Relaxed structures from a DFT study of a free-standing (211) film of 2 cation layers cut from antipolar orthorhombic (Pbca) Hf0.5Zr0.5O2; indexed on a 10.0 × 5.2 × 5.1 Å cell, Hf and Zr in alternate planes, bare

They can include metastable forms, forms that only their symmetry keeps from distorting, and reference structures, such as a clean host or a free molecule. Many lattices were held, and may come from another functional. Learned potentials proposed many of the starting structures, and made any amorphous part.

A film (8 Hf, 32 O and 8 Zr atoms), relaxed in r2SCAN+rVV10:
48
Lattice="7.2856 0 0 0.2476 12.3884 0 0 0 19.1" pbc="T T F"
O 5.128 8.327 7.01
O 4.338 3.335 7.087
O 2.258 9.481 7.186
O 6.986 0.218 7.303
O 3.28 6.162 7.272
O 7.032 5.898 7.358
O 3.544 12.378 7.387
O 1.384 3.186 7.754
O 6.956 10.155 7.78
Zr 4.986 5.084 7.893
Zr 1.574 11.212 7.876
Zr 3.217 1.971 8.042
Zr 6.794 8.012 8.015
Hf 3.472 8.201 8.132
Hf 5.469 11.511 8.15
Hf 1.589 5.316 8.184
Hf 7.12 1.942 8.386
O 5.111 1.209 8.717
O 1.577 7.319 8.792
O 1.456 0.87 9.036
O 4.161 10.139 8.988
O 6.181 3.769 9.063
O 5.335 6.882 9.079
O 3.372 4.668 9.3
O 1.592 10.713 9.792
O 6.953 8.565 10.018
O 3.296 2.171 10.129
O 0.838 5.264 10.1
O 6.074 11.646 10.079
O 3.491 8.088 10.363
O 6.96 1.877 10.469
Zr 4.931 1.118 10.814
Zr 6.81 3.995 11.005
Zr 1.54 7.197 11.038
Hf 5.508 7.456 11.044
Zr 3.446 10.117 10.951
Hf 1.556 1.111 11.093
Hf 3.417 4.186 11.228
Hf 7.333 10.36 11.184
O 5.27 5.317 11.296
O 3.58 12.265 11.397
O 1.542 3.066 11.769
O 5.308 9.513 11.76
O 5.01 2.866 11.867
O 1.731 9.286 11.851
O 2.698 5.884 11.962
O 0.671 12.099 11.993
O 7.149 7.037 12.09

A film (8 Hf, 32 O and 8 Zr atoms), relaxed in r2SCAN+rVV10:
48
Lattice="7.2856 0 0 0.2476 12.3884 0 0 0 19.5" pbc="T T F"
O 4.502 3.509 6.985
O 2.031 9.65 7.053
O 4.653 7.667 7.268
O 3.417 0.163 7.448
O 6.692 5.943 7.355
O 2.829 5.99 7.649
O 6.321 9.952 7.6
O 7.24 0.143 7.745
O 1.455 3.188 7.719
Zr 4.749 5.297 7.933
Zr 1.963 11.353 8.021
Zr 3.472 2.269 8.087
Hf 2.947 8.237 8.11
Hf 1.052 5.166 8.246
Zr 6.367 8.087 8.243
Hf 5.41 11.58 8.246
O 1.028 7.459 8.685
Hf 7.298 1.951 8.754
O 3.847 10.227 8.888
O 5.199 1.404 8.971
O 6.763 3.968 9.23
O 1.883 1.266 9.356
O 3.733 3.913 9.428
O 5.26 6.563 9.505
O 1.375 10.561 9.75
O 6.165 11.524 10.046
O 1.476 5.405 10.241
O 3.084 8.092 10.175
O 6.656 8.615 10.321
O 7.132 1.712 10.796
Zr 1.07 7.457 10.822
O 3.717 12.144 10.836
Zr 3.099 10.201 11.04
Zr 7.139 4.29 11.238
Zr 5.226 0.805 11.252
Hf 4.942 7.358 11.307
Hf 1.883 1.114 11.361
Hf 3.424 4.126 11.391
Hf 7.235 10.542 11.432
O 6.82 6.36 11.79
O 3.638 2.022 11.853
O 1.537 3.314 11.92
O 5.371 3.854 11.877
O 4.669 9.271 11.933
O 3.636 6.036 11.995
O 1.41 9.08 11.982
O 1.559 11.697 12.032
O 6.199 11.925 12.515
